Relaxed surfaces of PbNi6O7 (P4/nmm)

Miller indices refer to the conventional cell with roughly a = 4.2 Å, c = 35.1 Å. A slab's termination, or an adsorbate's site, needn't be the most stable one. Unless it was free, the lattice is the bulk crystal's, which may come from another functional.

A (001) slab (48 Ni, 56 O and 8 Pb atoms), relaxed in r2SCAN+U with the first 88 atoms held:
112
Lattice="5.882 0 0 0 5.8893 0 0 0 46.7042" pbc="T T F"
Pb 1.41 1.472 12.076
Pb 4.351 4.417 12.076
O 5.819 0.001 13.133
O 2.878 2.945 13.133
O 5.819 2.944 13.133
O 2.878 5.889 13.133
Ni 4.354 1.472 13.32
Ni 1.413 4.417 13.32
Ni 2.875 0.001 15.287
O 1.404 1.472 15.345
O 4.341 1.472 15.289
Ni 2.875 2.944 15.287
Ni 5.816 2.946 15.287
O 1.4 4.417 15.289
O 4.345 4.417 15.345
Ni 5.816 5.888 15.287
O 2.868 0 17.39
O 5.809 0 17.39
Ni 1.398 1.472 17.387
Ni 4.339 1.472 17.405
O 2.868 2.945 17.39
O 5.809 2.944 17.39
Ni 1.398 4.417 17.405
Ni 4.339 4.417 17.387
Ni 2.863 0 19.491
Ni 5.804 0 19.491
O 1.393 1.472 19.497
O 4.333 1.472 19.489
Ni 2.863 2.945 19.491
Ni 5.804 2.945 19.491
O 1.392 4.417 19.489
O 4.334 4.417 19.497
O 2.858 0 21.589
O 5.799 0 21.589
Ni 1.388 1.472 21.589
Ni 4.329 1.472 21.59
O 2.858 2.945 21.589
O 5.799 2.945 21.589
Ni 1.388 4.417 21.59
Ni 4.329 4.417 21.589
Ni 2.853 0 23.687
Ni 5.794 0 23.687
O 1.383 1.472 23.688
O 4.324 1.472 23.687
Ni 2.853 2.945 23.687
Ni 5.794 2.945 23.687
O 1.383 4.417 23.687
O 4.324 4.417 23.688
O 2.848 0 25.785
O 5.789 0 25.785
Ni 1.378 1.472 25.785
Ni 4.319 1.472 25.785
O 2.848 2.945 25.785
O 5.789 2.945 25.785
Ni 1.378 4.417 25.785
Ni 4.319 4.417 25.785
Ni 2.843 0 27.883
Ni 5.784 0 27.883
O 1.373 1.472 27.883
O 4.314 1.472 27.882
Ni 2.843 2.945 27.883
Ni 5.784 2.945 27.883
O 1.373 4.417 27.882
O 4.314 4.417 27.883
O 2.838 0 29.981
O 5.779 0 29.981
Ni 1.368 1.472 29.98
Ni 4.309 1.472 29.981
O 2.838 2.945 29.981
O 5.779 2.945 29.981
Ni 1.368 4.417 29.981
Ni 4.309 4.417 29.98
Ni 2.833 0 32.079
Ni 5.774 0 32.079
O 1.363 1.472 32.081
O 4.304 1.472 32.074
Ni 2.833 2.945 32.079
Ni 5.774 2.945 32.079
O 1.363 4.417 32.074
O 4.304 4.417 32.081
O 2.828 0 34.18
O 5.769 0 34.18
Ni 1.357 1.472 34.165
Ni 4.299 1.472 34.183
O 2.828 2.945 34.18
O 5.769 2.944 34.18
Ni 1.358 4.417 34.183
Ni 4.298 4.417 34.165
Pb 1.413 1.472 7.206
Pb 4.354 4.417 7.206
O 2.884 0 8.323
O 5.825 0 8.323
O 2.884 2.945 8.323
O 5.825 2.944 8.323
Pb 4.354 1.472 9.441
Pb 1.413 4.417 9.441
O 4.293 1.472 36.225
O 1.352 4.417 36.225
Ni 2.822 0.001 36.285
O 1.356 1.472 36.279
Ni 2.822 2.943 36.285
Ni 5.763 2.946 36.285
O 4.297 4.417 36.279
Ni 5.763 5.888 36.285
Ni 1.342 1.472 38.243
Ni 4.283 4.417 38.243
O 5.76 0.001 38.447
O 2.819 2.946 38.447
O 5.76 2.944 38.447
O 2.819 5.888 38.447
Pb 4.287 1.472 39.514
Pb 1.346 4.417 39.514

A (001) slab (48 Ni, 56 O and 8 Pb atoms), relaxed in r2SCAN+U:
112
Lattice="5.882 0 0 0 5.8893 0 0 0 49.341" pbc="T T F"
Pb 1.717 2.153 7.656
Pb 4.163 5.098 7.656
O 3.58 1.207 8.06
O 2.299 4.152 8.062
Pb 1.47 1.461 10.966
Pb 4.415 4.405 10.966
O 0.003 0.001 12.029
O 2.943 2.944 12.005
O 5.878 2.944 12.029
O 2.937 5.887 12.005
Ni 4.418 1.468 12.206
Ni 1.474 4.412 12.206
Ni 2.936 0.002 14.172
Ni 5.879 0 14.172
O 1.468 1.474 14.23
O 4.401 1.472 14.175
Ni 2.937 2.944 14.172
Ni 5.876 2.946 14.172
O 1.464 4.417 14.175
O 4.404 4.418 14.23
O 2.93 0 16.276
O 5.871 0.001 16.276
Ni 1.46 1.473 16.272
Ni 4.401 1.472 16.291
O 2.93 2.945 16.276
O 5.871 2.945 16.276
Ni 1.46 4.417 16.291
Ni 4.401 4.418 16.272
Ni 2.925 0 18.376
Ni 5.866 0 18.376
O 1.455 1.473 18.382
O 4.396 1.473 18.375
Ni 2.925 2.945 18.376
Ni 5.866 2.945 18.376
O 1.455 4.417 18.375
O 4.396 4.417 18.382
O 2.92 0 20.475
O 5.861 0 20.475
Ni 1.45 1.473 20.475
Ni 4.391 1.472 20.475
O 2.92 2.945 20.475
O 5.861 2.945 20.475
Ni 1.45 4.417 20.475
Ni 4.391 4.417 20.475
Ni 2.915 0 22.573
Ni 5.856 0 22.573
O 1.445 1.472 22.573
O 4.386 1.472 22.572
Ni 2.915 2.945 22.573
Ni 5.856 2.945 22.573
O 1.445 4.417 22.572
O 4.386 4.417 22.573
O 2.91 0 24.671
O 5.851 0 24.671
Ni 1.44 1.472 24.671
Ni 4.381 1.472 24.67
O 2.91 2.945 24.671
O 5.851 2.945 24.671
Ni 1.44 4.417 24.67
Ni 4.381 4.417 24.671
Ni 2.905 0 26.768
Ni 5.846 0 26.768
O 1.435 1.472 26.769
O 4.376 1.472 26.768
Ni 2.905 2.945 26.768
Ni 5.846 2.945 26.768
O 1.434 4.417 26.768
O 4.376 4.417 26.769
O 2.9 0 28.866
O 5.841 0 28.866
Ni 1.429 1.472 28.866
Ni 4.37 1.472 28.866
O 2.9 2.944 28.866
O 5.841 2.944 28.866
Ni 1.429 4.417 28.866
Ni 4.37 4.417 28.866
Ni 2.895 0 30.965
Ni 5.836 0 30.965
O 1.425 1.472 30.966
O 4.365 1.472 30.959
Ni 2.895 2.944 30.965
Ni 5.836 2.944 30.965
O 1.424 4.417 30.959
O 4.366 4.417 30.966
O 5.831 0 33.065
Ni 1.419 1.472 33.05
Ni 4.361 1.472 33.069
O 2.89 2.945 33.065
O 5.831 2.944 33.065
Ni 1.419 4.416 33.069
Ni 4.36 4.417 33.05
O 2.89 5.889 33.065
O 4.357 1.471 35.111
O 1.411 4.416 35.111
Ni 2.883 0 35.169
O 1.415 1.473 35.166
Ni 2.885 2.943 35.169
Ni 5.824 2.945 35.169
O 4.36 4.417 35.166
Ni 5.826 5.888 35.169
Ni 1.405 1.477 37.135
Ni 4.343 4.422 37.135
O 5.824 0.003 37.336
O 2.884 2.946 37.312
O 5.818 2.945 37.336
O 2.876 5.889 37.312
Pb 4.346 1.484 38.375
Pb 1.409 4.429 38.375
O 0.58 1.738 41.279
O 5.181 4.682 41.281
Pb 4.599 0.792 41.685
Pb 1.162 3.736 41.685
